Relaxed structures from a DFT study of one Mo atom on free-standing pristine monolayer 1H-MoSe2

They can include metastable forms and reference structures, such as a clean host or a free molecule. Learned potentials proposed many of the starting structures, and made any amorphous part.

A slab (Mo28Se54, net moment 2 μB), relaxed in r2SCAN+rVV10:
82
Lattice="14.8664 8.5831 0 -14.8664 8.5831 0 0 0 17" pbc="T T F"
Se -1.64 0.961 5.926
Se 1.638 0.961 5.926
Se -6.61 3.817 5.879
Se -3.306 3.816 5.891
Se -0.001 3.799 5.926
Se 3.304 3.816 5.892
Se 6.608 3.817 5.88
Se -8.268 6.68 5.88
Se -4.959 6.676 5.879
Se -1.655 6.667 5.888
Se 1.652 6.667 5.888
Se 4.957 6.676 5.88
Se 8.265 6.68 5.881
Se 11.57 6.679 5.888
Se -9.919 9.543 5.888
Se -6.61 9.538 5.876
Se -3.305 9.535 5.876
Se -0.001 9.528 5.88
Se 3.302 9.534 5.876
Se 6.608 9.538 5.876
Se 9.916 9.542 5.888
Se -4.955 12.399 5.876
Se -1.652 12.396 5.88
Se 1.65 12.395 5.88
Se 4.953 12.399 5.876
Se -0.001 15.258 5.891
Se 3.294 15.261 5.887
Mo -8.264 4.77 7.535
Mo -4.964 4.773 7.541
Mo 4.962 4.773 7.542
Mo 8.262 4.77 7.536
Mo -9.915 7.631 7.544
Mo -6.611 7.632 7.535
Mo -3.309 7.632 7.538
Mo -0.001 7.625 7.544
Mo 3.306 7.632 7.539
Mo 6.609 7.632 7.536
Mo 9.913 7.632 7.544
Mo -8.256 10.492 7.539
Mo -4.957 10.49 7.533
Mo -1.653 10.487 7.536
Mo 1.651 10.487 7.536
Mo 4.954 10.49 7.533
Mo 8.253 10.492 7.538
Mo -3.306 13.347 7.539
Mo -0.001 13.343 7.542
Mo 3.303 13.347 7.538
Mo -3.317 1.919 7.556
Mo 0 1.906 7.6
Mo 3.315 1.919 7.556
Mo -1.669 4.773 7.556
Mo 1.666 4.772 7.556
Mo -1.649 16.197 7.556
Mo 1.647 16.197 7.556
Se -3.325 3.826 9.216
Se 3.322 3.826 9.217
Se -8.26 6.676 9.195
Se -4.963 6.682 9.196
Se -1.661 6.69 9.205
Se 1.658 6.689 9.206
Se 4.961 6.682 9.197
Se 8.258 6.676 9.196
Se -9.896 9.536 9.205
Se -6.605 9.538 9.194
Se -3.307 9.539 9.194
Se -0.001 9.537 9.196
Se 3.305 9.539 9.194
Se 6.602 9.538 9.194
Se 9.894 9.536 9.205
Se -8.252 12.4 9.197
Se -4.957 12.394 9.194
Se -1.655 12.389 9.196
Se 1.653 12.389 9.196
Se 4.955 12.394 9.194
Se 8.25 12.401 9.196
Se -3.313 15.246 9.206
Se -0.001 15.237 9.216
Se 3.311 15.245 9.205
Se -0.002 3.864 9.254
Se -13.172 9.511 9.254
Se 13.17 9.512 9.254
Mo 0 1.906 11.124

A slab (Mo28Se54, net moment 4 μB), relaxed in r2SCAN+rVV10:
82
Lattice="14.8664 8.5831 0 -14.8664 8.5831 0 0 0 17" pbc="T T F"
Se -3.308 3.792 5.788
Se 0.003 3.789 5.814
Se 3.298 3.789 5.814
Se 1.651 6.641 5.805
Se -8.267 6.657 5.79
Se -4.961 6.655 5.786
Se -1.655 6.655 5.788
Se 4.957 6.655 5.788
Se 8.262 6.655 5.786
Se -13.216 9.519 5.814
Se -9.922 9.519 5.805
Se -6.615 9.517 5.79
Se -3.307 9.515 5.785
Se -0.001 9.506 5.79
Se 3.302 9.506 5.79
Se 6.609 9.515 5.785
Se 9.916 9.517 5.79
Se 13.223 9.519 5.804
Se -8.257 12.375 5.788
Se -4.954 12.376 5.784
Se -1.653 12.372 5.784
Se 1.651 12.369 5.787
Se 4.954 12.372 5.785
Se 8.255 12.376 5.785
Se -3.299 15.24 5.79
Se -0.002 15.232 5.788
Se 3.303 15.232 5.788
Mo -4.963 4.747 7.444
Mo -1.667 4.753 7.442
Mo 4.969 4.753 7.441
Mo -6.612 7.608 7.446
Mo -3.309 7.61 7.444
Mo 6.611 7.61 7.444
Mo 9.913 7.608 7.446
Mo -4.957 10.469 7.444
Mo -1.654 10.466 7.444
Mo 1.651 10.463 7.446
Mo 4.956 10.466 7.444
Mo 8.259 10.469 7.444
Mo -6.602 13.33 7.444
Mo -3.303 13.328 7.444
Mo -0.003 13.322 7.444
Mo 3.304 13.322 7.444
Mo 6.604 13.328 7.444
Mo 1.651 16.173 7.441
Mo -0.001 1.884 7.477
Mo 1.651 4.745 7.477
Mo -9.916 7.605 7.454
Mo -0.004 7.603 7.454
Mo 3.305 7.603 7.454
Mo -11.564 10.467 7.477
Mo -8.261 10.471 7.454
Mo 11.563 10.471 7.454
Mo -1.649 16.188 7.454
Se -3.316 3.797 9.108
Se -0.011 3.797 9.144
Se 3.312 3.797 9.144
Se -8.26 6.65 9.105
Se -4.961 6.655 9.102
Se -1.664 6.659 9.108
Se 1.651 6.664 9.123
Se 4.965 6.659 9.108
Se 8.262 6.655 9.102
Se -13.216 9.502 9.144
Se -9.902 9.508 9.123
Se -6.606 9.515 9.105
Se -3.307 9.516 9.102
Se -0.004 9.515 9.105
Se 3.305 9.515 9.105
Se 6.608 9.516 9.102
Se 9.907 9.515 9.105
Se 13.204 9.508 9.123
Se -8.249 12.381 9.108
Se -4.953 12.375 9.102
Se -1.654 12.371 9.102
Se 1.651 12.37 9.102
Se 4.955 12.371 9.103
Se 8.255 12.375 9.102
Se -3.305 15.233 9.104
Se -0.001 15.223 9.108
Se 3.302 15.223 9.108
Mo 1.655 2.837 11.216

A slab (Mo28Se54, net moment 2 μB), relaxed in r2SCAN+rVV10:
82
Lattice="14.8664 8.5831 0 -14.8664 8.5831 0 0 0 17" pbc="T T F"
Se -1.653 1.32 6.631
Se 11.245 6.493 6.632
Se 0.315 15.076 6.632
Se -6.604 3.815 6.838
Se 3.299 3.816 6.838
Se 6.577 3.798 6.834
Se -3.331 3.891 6.848
Se 0.025 3.891 6.848
Se -11.485 6.66 6.848
Se -8.238 6.664 6.836
Se -4.958 6.701 6.836
Se -1.653 6.709 6.833
Se 1.652 6.701 6.836
Se 4.932 6.664 6.836
Se 8.179 6.66 6.848
Se -9.913 9.533 6.838
Se -6.63 9.523 6.836
Se -3.307 9.54 6.838
Se 0.002 9.54 6.838
Se 3.324 9.523 6.836
Se 6.608 9.533 6.838
Se -5.009 12.337 6.848
Se 1.704 12.337 6.848
Se 4.983 12.381 6.833
Se 1.65 0.953 6.875
Se 9.911 9.536 6.875
Se -1.653 12.398 6.875
Mo 13.214 7.63 7.421
Mo 3.309 1.911 8.5
Mo -3.303 1.983 8.5
Mo -0.003 1.983 8.5
Mo 8.21 4.74 8.5
Mo -8.248 4.76 8.5
Mo -4.975 4.808 8.5
Mo -1.653 4.824 8.5
Mo 1.669 4.809 8.5
Mo 4.942 4.76 8.5
Mo -9.868 7.625 8.5
Mo -6.608 7.629 8.5
Mo -3.304 7.644 8.5
Mo -0.002 7.644 8.5
Mo 3.303 7.63 8.5
Mo 6.562 7.625 8.5
Mo 9.845 7.59 8.5
Mo -8.274 10.484 8.501
Mo -4.982 10.454 8.5
Mo -1.653 10.483 8.5
Mo 1.676 10.454 8.5
Mo 4.968 10.484 8.5
Mo 8.252 10.494 8.5
Mo -3.371 13.315 8.5
Mo 0.065 13.315 8.5
Mo 3.351 13.323 8.5
Mo 1.715 16.173 8.5
Mo 13.214 7.629 9.58
Se 1.65 0.953 10.125
Se 9.911 9.536 10.125
Se -1.653 12.398 10.125
Se -6.604 3.815 10.162
Se 3.299 3.816 10.162
Se 6.577 3.798 10.167
Se -3.331 3.89 10.152
Se 0.025 3.89 10.152
Se -11.485 6.66 10.152
Se -8.238 6.664 10.165
Se -4.958 6.701 10.165
Se -1.653 6.709 10.167
Se 1.652 6.701 10.165
Se 4.932 6.664 10.165
Se 8.18 6.66 10.152
Se -9.913 9.533 10.163
Se -6.629 9.523 10.165
Se -3.307 9.54 10.162
Se 0.002 9.54 10.162
Se 3.324 9.523 10.165
Se 6.608 9.533 10.162
Se -5.009 12.337 10.152
Se 1.704 12.337 10.152
Se 4.983 12.381 10.167
Se -1.653 1.32 10.369
Se 11.245 6.493 10.369
Se 0.316 15.075 10.369

A slab (Mo28Se54, net moment 4 μB), relaxed in r2SCAN+rVV10:
82
Lattice="14.8664 8.5831 0 -14.8664 8.5831 0 0 0 17" pbc="T T F"
Se -0.009 4.071 6.716
Se 11.325 6.537 6.717
Se 3.522 15.12 6.716
Se -3.298 3.83 6.846
Se 3.278 3.831 6.845
Se 6.56 3.786 6.842
Se -8.184 6.636 6.834
Se 8.164 6.636 6.834
Se -4.937 6.671 6.833
Se 4.917 6.671 6.832
Se -1.676 6.759 6.833
Se 1.656 6.76 6.834
Se -9.909 9.505 6.846
Se -6.629 9.504 6.833
Se 6.609 9.504 6.833
Se 9.889 9.505 6.846
Se -3.33 9.553 6.833
Se -0.01 9.574 6.842
Se 3.31 9.553 6.832
Se -5.037 12.334 6.834
Se 5.017 12.333 6.833
Se -1.689 12.394 6.846
Se 1.669 12.393 6.846
Se 8.287 12.369 6.842
Se 1.66 0.958 6.862
Se 13.186 9.541 6.862
Se -0.008 15.231 6.862
Mo 3.337 1.926 8.499
Mo -0.01 2.445 8.499
Mo 8.199 4.732 8.5
Mo -4.939 4.773 8.499
Mo 4.919 4.773 8.499
Mo -1.659 4.872 8.499
Mo 1.64 4.872 8.499
Mo 12.732 7.35 8.501
Mo -9.826 7.566 8.499
Mo -6.575 7.607 8.499
Mo 6.555 7.607 8.499
Mo 9.806 7.566 8.5
Mo -3.321 7.667 8.499
Mo -0.01 7.68 8.499
Mo 3.302 7.667 8.499
Mo 14.856 8.576 8.5
Mo -8.273 10.455 8.499
Mo -5 10.455 8.499
Mo -1.685 10.501 8.5
Mo 1.665 10.5 8.499
Mo 4.98 10.455 8.499
Mo 8.252 10.455 8.5
Mo 11.509 10.508 8.5
Mo -3.41 13.291 8.5
Mo -0.01 13.294 8.5
Mo 3.391 13.291 8.499
Mo 6.647 13.316 8.499
Mo 2.113 15.933 8.499
Se 1.66 0.958 10.136
Se 13.185 9.539 10.138
Se -0.01 15.23 10.138
Se -3.297 3.83 10.153
Se 3.278 3.831 10.153
Se 6.559 3.785 10.157
Se -8.184 6.636 10.165
Se 8.163 6.635 10.165
Se -4.937 6.671 10.166
Se 4.917 6.671 10.166
Se -1.676 6.759 10.165
Se 1.656 6.759 10.165
Se -9.91 9.505 10.153
Se -6.629 9.504 10.166
Se 6.609 9.504 10.166
Se 9.888 9.505 10.154
Se -3.33 9.553 10.166
Se -0.01 9.573 10.157
Se 3.31 9.553 10.166
Se -5.037 12.333 10.165
Se 5.017 12.334 10.165
Se -1.689 12.393 10.153
Se 1.67 12.393 10.153
Se 8.287 12.369 10.157
Se -0.009 4.071 10.282
Se 11.324 6.537 10.284
Se 3.522 15.12 10.282

A slab (Mo28Se54), relaxed in r2SCAN+rVV10:
82
Lattice="14.8664 8.5831 0 -14.8664 8.5831 0 0 0 17" pbc="T T F"
Se -0.001 4.078 6.717
Se -11.335 6.544 6.716
Se 11.334 6.545 6.718
Se -6.57 3.792 6.842
Se -3.289 3.837 6.847
Se 3.287 3.838 6.846
Se 6.568 3.793 6.842
Se -8.174 6.642 6.833
Se 8.173 6.643 6.835
Se -4.928 6.678 6.833
Se 4.926 6.678 6.833
Se -1.667 6.766 6.834
Se 1.665 6.766 6.834
Se -9.9 9.512 6.847
Se -6.62 9.511 6.833
Se 6.618 9.511 6.833
Se 9.898 9.512 6.847
Se -3.321 9.56 6.832
Se -0.001 9.581 6.842
Se 3.319 9.56 6.833
Se -5.028 12.341 6.834
Se 5.026 12.341 6.834
Se -1.681 12.4 6.846
Se 1.678 12.4 6.845
Se -1.671 0.966 6.862
Se 1.669 0.965 6.861
Se 0 15.238 6.863
Mo -0.001 0.001 8.5
Mo -3.349 1.932 8.5
Mo 3.346 1.933 8.5
Mo -0.002 2.453 8.499
Mo -8.21 4.74 8.499
Mo 8.208 4.739 8.5
Mo -4.93 4.78 8.5
Mo 4.928 4.78 8.5
Mo -1.651 4.879 8.5
Mo 1.649 4.879 8.5
Mo -12.742 7.36 8.499
Mo 12.743 7.357 8.502
Mo -9.817 7.572 8.499
Mo -6.566 7.614 8.499
Mo 6.564 7.614 8.5
Mo 9.815 7.572 8.501
Mo -3.312 7.674 8.499
Mo -0.001 7.687 8.499
Mo 3.31 7.674 8.5
Mo -8.263 10.462 8.5
Mo -4.991 10.462 8.499
Mo -1.676 10.507 8.499
Mo 1.674 10.508 8.499
Mo 4.989 10.461 8.499
Mo 8.261 10.462 8.5
Mo -3.402 13.298 8.5
Mo -0.001 13.301 8.499
Mo 3.399 13.298 8.499
Se -13.195 9.545 10.139
Se 13.193 9.544 10.139
Se -0.002 15.237 10.137
Se -6.571 3.793 10.157
Se -3.289 3.838 10.153
Se 3.287 3.837 10.154
Se 6.568 3.793 10.158
Se -8.174 6.643 10.165
Se 8.172 6.642 10.166
Se -4.928 6.678 10.166
Se 4.926 6.678 10.167
Se -1.667 6.767 10.165
Se 1.665 6.766 10.165
Se -9.9 9.511 10.153
Se -6.62 9.511 10.166
Se 6.618 9.511 10.167
Se 9.897 9.512 10.154
Se -3.321 9.56 10.166
Se -0.001 9.581 10.156
Se 3.319 9.56 10.166
Se -5.028 12.34 10.165
Se 5.026 12.341 10.165
Se -1.681 12.4 10.153
Se 1.678 12.4 10.153
Se -0.001 4.078 10.283
Se -11.336 6.544 10.282
Se 11.333 6.543 10.284

A slab (Mo28Se54, net moment 2 μB), relaxed in r2SCAN+rVV10:
82
Lattice="14.8664 8.5831 0 -14.8664 8.5831 0 0 0 17" pbc="T T F"
Se 8.097 6.526 6.747
Se 3.495 15.108 6.747
Se -1.637 1.224 6.8
Se 3.271 3.772 6.844
Se -3.29 4.044 6.756
Se 0.015 4.044 6.755
Se -8.2 6.63 6.84
Se 4.926 6.63 6.84
Se -4.956 6.734 6.836
Se 1.682 6.734 6.836
Se -1.637 6.805 6.831
Se -9.952 9.475 6.842
Se -6.639 9.523 6.83
Se 3.364 9.523 6.83
Se 6.678 9.475 6.842
Se -3.315 9.573 6.842
Se 0.041 9.573 6.842
Se -8.33 12.313 6.834
Se 5.056 12.312 6.834
Se -5.006 12.355 6.841
Se -1.637 12.37 6.831
Se 1.732 12.355 6.841
Se 8.322 12.354 6.844
Se -3.381 15.155 6.846
Se 0.106 15.155 6.846
Se -13.305 9.441 6.918
Se 10.031 9.44 6.918
Mo -3.262 2.321 8.5
Mo -0.011 2.322 8.5
Mo 4.914 4.716 8.5
Mo -4.936 4.833 8.5
Mo 1.661 4.833 8.5
Mo -1.637 4.923 8.5
Mo 9.62 7.313 8.5
Mo -9.862 7.553 8.5
Mo -6.601 7.638 8.5
Mo 3.326 7.638 8.5
Mo 6.588 7.553 8.5
Mo -3.305 7.687 8.5
Mo 0.031 7.687 8.5
Mo 11.906 8.389 8.5
Mo -11.587 10.445 8.5
Mo -8.306 10.425 8.5
Mo 5.032 10.425 8.5
Mo 8.313 10.445 8.5
Mo -5.004 10.473 8.5
Mo -1.637 10.494 8.5
Mo 1.729 10.473 8.5
Mo -3.311 13.232 8.5
Mo 0.037 13.232 8.5
Mo -6.709 13.278 8.5
Mo 3.434 13.278 8.5
Mo 6.679 13.299 8.5
Mo 1.973 15.897 8.5
Mo -0.313 16.973 8.5
Se -13.305 9.441 10.082
Se 10.031 9.44 10.082
Se -1.637 1.224 10.2
Se 3.271 3.771 10.156
Se -3.29 4.044 10.244
Se 0.015 4.044 10.244
Se -8.2 6.63 10.159
Se 4.926 6.63 10.159
Se -4.956 6.734 10.164
Se 1.682 6.734 10.163
Se -1.637 6.805 10.168
Se -9.952 9.475 10.158
Se -6.639 9.523 10.169
Se 3.364 9.523 10.169
Se 6.678 9.476 10.158
Se -3.315 9.573 10.158
Se 0.041 9.573 10.158
Se -8.33 12.313 10.165
Se 5.056 12.313 10.165
Se -5.006 12.355 10.159
Se -1.637 12.37 10.169
Se 1.732 12.355 10.159
Se 8.322 12.354 10.156
Se -3.381 15.155 10.154
Se 0.106 15.155 10.154
Se 8.097 6.525 10.253
Se 3.495 15.109 10.253

A slab (Mo28Se54, net moment 2 μB), relaxed in r2SCAN+rVV10:
82
Lattice="14.8664 8.5831 0 -14.8664 8.5831 0 0 0 17" pbc="T T F"
Se -0.001 14.843 5.759
Mo -0.001 16.018 7.696
Se -3.309 3.792 7.817
Se -0.001 3.803 7.811
Se 3.306 3.792 7.817
Se -8.275 6.676 7.841
Se -4.958 6.683 7.813
Se -1.654 6.681 7.799
Se 1.652 6.681 7.799
Se 4.956 6.683 7.813
Se 8.272 6.676 7.841
Se -13.26 9.484 7.773
Se -9.909 9.513 7.844
Se -6.611 9.539 7.825
Se 6.609 9.539 7.825
Se 9.907 9.513 7.844
Se 13.257 9.483 7.773
Se -3.296 9.568 7.811
Se -0.001 9.57 7.8
Se 3.293 9.568 7.811
Se -8.254 12.395 7.823
Se -4.949 12.408 7.836
Se 4.947 12.408 7.836
Se 8.252 12.395 7.823
Se -1.623 12.491 7.829
Se 1.62 12.491 7.829
Se -3.288 15.258 7.885
Se 3.285 15.258 7.885
Mo -0.001 1.891 9.48
Mo -8.256 4.766 9.493
Mo -4.954 4.769 9.469
Mo -1.653 4.765 9.458
Mo 1.65 4.765 9.458
Mo 4.952 4.769 9.469
Mo 8.253 4.766 9.493
Mo -9.907 7.623 9.528
Mo -6.605 7.63 9.481
Mo -3.298 7.643 9.46
Mo -0.001 7.643 9.453
Mo 3.295 7.643 9.46
Mo 6.602 7.63 9.481
Mo 9.905 7.623 9.528
Mo -11.573 10.464 9.488
Mo -8.264 10.491 9.488
Mo -4.956 10.494 9.478
Mo -1.637 10.527 9.467
Mo 1.635 10.527 9.467
Mo 4.954 10.494 9.478
Mo 8.261 10.491 9.488
Mo 11.571 10.464 9.488
Mo -3.305 13.355 9.509
Mo 3.302 13.356 9.509
Mo -0.001 13.512 9.472
Mo -13.154 7.645 9.621
Mo 13.152 7.645 9.62
Se -6.596 3.818 11.141
Se -3.304 3.813 11.121
Se -0.001 3.823 11.116
Se 3.302 3.813 11.121
Se 6.594 3.818 11.142
Se -4.939 6.682 11.125
Se -1.647 6.683 11.111
Se 1.645 6.683 11.111
Se 4.936 6.682 11.125
Se -6.603 9.537 11.139
Se 6.601 9.537 11.139
Se -3.286 9.553 11.121
Se -0.001 9.553 11.116
Se 3.283 9.553 11.121
Se -1.608 12.441 11.125
Se 1.606 12.441 11.125
Se -1.656 1.003 11.194
Se 1.653 1.004 11.194
Se -8.234 6.669 11.157
Se 8.232 6.669 11.157
Se -9.916 9.549 11.156
Se 9.914 9.549 11.156
Se -4.963 12.384 11.15
Se 4.96 12.384 11.15
Se -3.366 15.208 11.241
Se 3.363 15.208 11.241
Se -0.001 15.306 11.229

A slab (Mo28Se54, net moment 4 μB), relaxed in r2SCAN+rVV10:
82
Lattice="14.8664 8.5831 0 -14.8664 8.5831 0 0 0 17" pbc="T T F"
Se -3.274 4.069 6.716
Se 8.061 6.535 6.716
Se 0.258 15.118 6.718
Se -6.562 3.829 6.845
Se 0.014 3.828 6.846
Se 3.296 3.784 6.842
Se -11.447 6.634 6.834
Se 4.9 6.633 6.833
Se -8.201 6.67 6.832
Se 1.653 6.669 6.833
Se -4.939 6.758 6.833
Se -1.608 6.757 6.834
Se -13.173 9.502 6.847
Se -9.893 9.502 6.833
Se 3.345 9.502 6.832
Se 6.625 9.503 6.845
Se -6.594 9.551 6.833
Se -3.274 9.572 6.842
Se 0.046 9.551 6.833
Se -8.301 12.332 6.834
Se 1.753 12.332 6.834
Se -4.953 12.391 6.846
Se -1.594 12.392 6.847
Se 5.023 12.367 6.842
Se -1.603 0.956 6.862
Se 9.923 9.539 6.861
Se -3.274 15.228 6.862
Mo 0.074 1.923 8.5
Mo -3.274 2.443 8.499
Mo 4.935 4.731 8.499
Mo -8.203 4.771 8.499
Mo 1.655 4.771 8.5
Mo -4.924 4.87 8.499
Mo -1.624 4.87 8.499
Mo 9.469 7.348 8.499
Mo -13.089 7.563 8.501
Mo -9.838 7.605 8.499
Mo 3.291 7.605 8.499
Mo 6.542 7.564 8.499
Mo -6.585 7.665 8.499
Mo -3.274 7.678 8.499
Mo 0.038 7.665 8.499
Mo 11.593 8.574 8.5
Mo -11.536 10.453 8.5
Mo -8.264 10.453 8.499
Mo -4.949 10.499 8.5
Mo -1.599 10.499 8.5
Mo 1.717 10.453 8.5
Mo 4.989 10.453 8.499
Mo 8.245 10.507 8.499
Mo -6.674 13.289 8.5
Mo -3.274 13.292 8.5
Mo 0.127 13.289 8.501
Mo 3.384 13.313 8.5
Mo -1.149 15.931 8.502
Se -1.603 0.955 10.138
Se 9.922 9.538 10.137
Se -3.273 15.229 10.138
Se -6.562 3.828 10.152
Se 0.014 3.829 10.153
Se 3.296 3.784 10.157
Se -11.446 6.633 10.166
Se 4.9 6.634 10.165
Se -8.201 6.669 10.166
Se 1.654 6.669 10.166
Se -4.939 6.757 10.165
Se -1.608 6.757 10.165
Se -13.172 9.503 10.154
Se -9.893 9.502 10.166
Se 3.346 9.502 10.166
Se 6.626 9.503 10.153
Se -6.594 9.551 10.166
Se -3.274 9.571 10.157
Se 0.046 9.551 10.166
Se -8.301 12.332 10.165
Se 1.754 12.331 10.166
Se -4.953 12.391 10.153
Se -1.594 12.391 10.154
Se 5.024 12.367 10.156
Se -3.274 4.069 10.282
Se 8.061 6.535 10.282
Se 0.259 15.118 10.284

A slab (Mo28Se54, net moment 4 μB), relaxed in r2SCAN+rVV10:
82
Lattice="14.8664 8.5831 0 -14.8664 8.5831 0 0 0 17" pbc="T T F"
Se -1.649 0.951 5.815
Se 1.647 0.951 5.814
Se -6.613 3.817 5.789
Se -3.307 3.818 5.79
Se -0.001 3.804 5.806
Se 3.305 3.818 5.79
Se 6.61 3.817 5.79
Se -11.573 6.681 5.806
Se -8.266 6.679 5.793
Se -4.959 6.678 5.788
Se -1.653 6.669 5.793
Se 1.651 6.669 5.793
Se 4.957 6.678 5.788
Se 8.263 6.678 5.794
Se 11.57 6.68 5.807
Se -9.908 9.537 5.79
Se -6.606 9.538 5.788
Se -3.305 9.534 5.788
Se -0.001 9.532 5.789
Se 3.303 9.534 5.788
Se 6.603 9.538 5.788
Se 9.905 9.537 5.79
Se -4.952 12.401 5.794
Se -1.655 12.394 5.79
Se 1.652 12.394 5.79
Se 4.949 12.401 5.793
Se -0.001 15.263 5.815
Mo -3.32 1.916 7.442
Mo 3.317 1.916 7.442
Mo -8.263 4.77 7.449
Mo -4.961 4.773 7.447
Mo 4.958 4.773 7.447
Mo 8.261 4.77 7.45
Mo -6.609 7.631 7.448
Mo -3.306 7.628 7.447
Mo -0.001 7.626 7.449
Mo 3.304 7.628 7.447
Mo 6.606 7.632 7.448
Mo -8.254 10.492 7.447
Mo -4.955 10.489 7.448
Mo -1.655 10.484 7.447
Mo 1.652 10.485 7.447
Mo 4.952 10.49 7.447
Mo 8.252 10.492 7.447
Mo -0.001 13.334 7.443
Mo -0.001 1.907 7.477
Mo -1.656 4.766 7.456
Mo 1.654 4.766 7.456
Mo -13.216 7.629 7.477
Mo -9.913 7.633 7.456
Mo 9.91 7.633 7.457
Mo 13.213 7.629 7.478
Mo -3.301 13.35 7.457
Mo 3.299 13.35 7.456
Se -1.663 0.959 9.145
Se 1.66 0.959 9.146
Se -6.612 3.817 9.105
Se -3.315 3.82 9.11
Se -0.001 3.825 9.124
Se 3.313 3.82 9.11
Se 6.609 3.816 9.105
Se -11.555 6.67 9.124
Se -8.258 6.677 9.108
Se -4.959 6.678 9.106
Se -1.655 6.677 9.107
Se 1.653 6.677 9.108
Se 4.956 6.678 9.106
Se 8.255 6.677 9.108
Se 11.552 6.67 9.125
Se -9.902 9.543 9.11
Se -6.605 9.537 9.106
Se -3.306 9.533 9.106
Se -0.001 9.533 9.105
Se 3.303 9.534 9.106
Se 6.603 9.538 9.106
Se 9.899 9.543 9.11
Se -4.957 12.395 9.108
Se -1.653 12.385 9.11
Se 1.651 12.386 9.11
Se 4.954 12.395 9.108
Se -0.001 15.247 9.145
Mo 0.009 0.006 11.212

A slab (Mo28Se54), relaxed in r2SCAN+rVV10:
82
Lattice="14.8664 8.5831 0 -14.8664 8.5831 0 0 0 17" pbc="T T F"
Se 11.374 6.568 6.492
Se -1.681 1.125 6.739
Se 6.565 3.791 6.747
Se -3.334 3.873 6.721
Se 1.646 6.633 6.72
Se 4.948 6.604 6.718
Se -8.3 6.693 6.72
Se -4.998 6.73 6.664
Se -1.674 6.694 6.686
Se 8.241 6.664 6.707
Se -0.016 9.512 6.67
Se 3.329 9.474 6.664
Se 6.611 9.495 6.682
Se -6.674 9.567 6.718
Se -3.339 9.562 6.681
Se 9.921 9.574 6.705
Se 1.687 12.343 6.72
Se -4.976 12.389 6.706
Se -1.616 12.389 6.704
Se 4.96 12.37 6.686
Se 8.229 12.398 6.671
Se 0.133 15.149 6.739
Se 3.249 3.718 6.81
Se -0.019 3.815 6.789
Se -10.023 9.539 6.809
Se 3.293 15.243 6.788
Se 1.48 0.855 7.013
Mo 13.139 7.586 7.962
Mo -5.018 4.837 8.322
Mo -0.02 7.63 8.347
Mo -3.333 7.66 8.334
Mo 9.929 7.653 8.325
Mo 1.679 10.403 8.322
Mo -1.666 10.477 8.34
Mo 4.967 10.451 8.334
Mo 8.241 10.486 8.341
Mo 6.598 13.335 8.347
Mo -3.275 13.356 8.324
Mo -3.368 2.008 8.426
Mo 4.927 4.732 8.419
Mo -1.679 4.846 8.393
Mo 1.633 4.775 8.429
Mo 8.249 4.763 8.372
Mo -9.915 7.611 8.429
Mo 3.313 7.597 8.356
Mo 6.597 7.604 8.363
Mo -6.631 7.655 8.355
Mo -8.305 10.485 8.419
Mo -4.984 10.495 8.362
Mo 0.054 13.246 8.426
Mo 3.356 13.29 8.393
Mo 3.216 1.858 8.515
Mo -0.172 2.078 8.612
Mo 1.713 15.979 8.612
Se 11.744 6.781 9.918
Se -3.421 3.984 10.012
Se -8.226 6.649 10.03
Se -4.984 6.723 10
Se 1.645 6.719 10.03
Se 4.954 6.663 10.039
Se 8.29 6.687 10.002
Se -1.692 6.754 10.022
Mo 14.062 8.119 9.978
Se -6.62 9.543 10.038
Se -3.323 9.547 10.005
Se -0.008 9.524 9.995
Se 3.329 9.49 10
Se 6.606 9.515 10.006
Se 9.868 9.54 10.017
Se 1.739 12.212 10.011
Se 5.003 12.325 10.022
Se -4.931 12.42 10.001
Se -1.671 12.359 10.017
Se 8.244 12.399 9.995
Se 3.271 3.808 10.112
Se 6.609 3.817 10.064
Se -0.031 4.021 10.148
Se -9.933 9.512 10.112
Se 3.466 15.129 10.148
Se 1.48 0.855 10.23
Se -1.87 1.615 10.508
Se 0.463 14.739 10.508

A slab (Mo28Se54, net moment 2 μB), relaxed in r2SCAN+rVV10:
82
Lattice="14.8664 8.5831 0 -14.8664 8.5831 0 0 0 17" pbc="T T F"
Se -0.033 4.057 6.746
Se -5.165 12.335 6.747
Se -1.687 1.099 6.846
Se -6.553 3.834 6.841
Se 3.232 3.811 6.842
Se 6.5 3.798 6.834
Se -3.299 3.907 6.841
Se -11.356 6.576 6.755
Se -8.192 6.675 6.836
Se -4.935 6.737 6.83
Se 4.93 6.658 6.83
Se 8.199 6.655 6.841
Se 11.436 6.662 6.846
Se -1.674 6.807 6.834
Se 1.644 6.752 6.84
Se -9.964 9.532 6.843
Se -6.66 9.536 6.84
Se 3.356 9.509 6.836
Se 6.635 9.51 6.842
Se -3.319 9.631 6.842
Se -0.005 9.614 6.844
Se 9.896 9.565 6.831
Se 1.859 12.297 6.755
Se 5.077 12.348 6.831
Se 0.243 15.138 6.801
Se 1.524 0.925 6.918
Se -1.673 12.552 6.918
Mo 3.254 1.911 8.5
Mo -3.387 2.001 8.5
Mo -0.112 2.345 8.5
Mo 8.146 4.72 8.5
Mo -8.192 4.768 8.499
Mo -4.93 4.846 8.5
Mo 4.877 4.762 8.5
Mo -1.648 4.92 8.5
Mo 1.612 4.85 8.5
Mo -9.848 7.607 8.499
Mo -6.587 7.647 8.499
Mo 3.316 7.633 8.5
Mo 6.57 7.598 8.5
Mo -3.32 7.73 8.5
Mo -0.008 7.719 8.5
Mo 9.806 7.684 8.501
Mo 14.543 8.41 8.5
Mo -8.324 10.482 8.5
Mo -5.029 10.514 8.5
Mo 1.72 10.477 8.5
Mo 5.007 10.462 8.5
Mo 8.272 10.503 8.5
Mo -1.662 10.561 8.501
Mo 0.381 13.181 8.5
Mo -3.721 13.259 8.501
Mo 3.446 13.289 8.5
Mo -1.646 14.7 8.501
Mo 2.006 15.998 8.5
Se 1.524 0.925 10.082
Se -1.673 12.551 10.083
Se -1.687 1.1 10.155
Se -6.553 3.834 10.158
Se 3.232 3.811 10.157
Se 6.5 3.798 10.165
Se -3.299 3.907 10.159
Se -11.355 6.576 10.244
Se -8.192 6.675 10.163
Se -4.936 6.737 10.169
Se 4.93 6.657 10.169
Se 8.199 6.655 10.159
Se 11.436 6.662 10.155
Se -1.674 6.807 10.165
Se 1.644 6.751 10.159
Se -9.964 9.532 10.156
Se -6.66 9.536 10.159
Se 3.356 9.509 10.163
Se 6.635 9.51 10.158
Se -3.32 9.63 10.158
Se -0.004 9.614 10.156
Se 9.896 9.566 10.169
Se 1.86 12.297 10.245
Se 5.077 12.348 10.168
Se 0.243 15.138 10.2
Se -0.032 4.057 10.253
Se -5.165 12.334 10.254
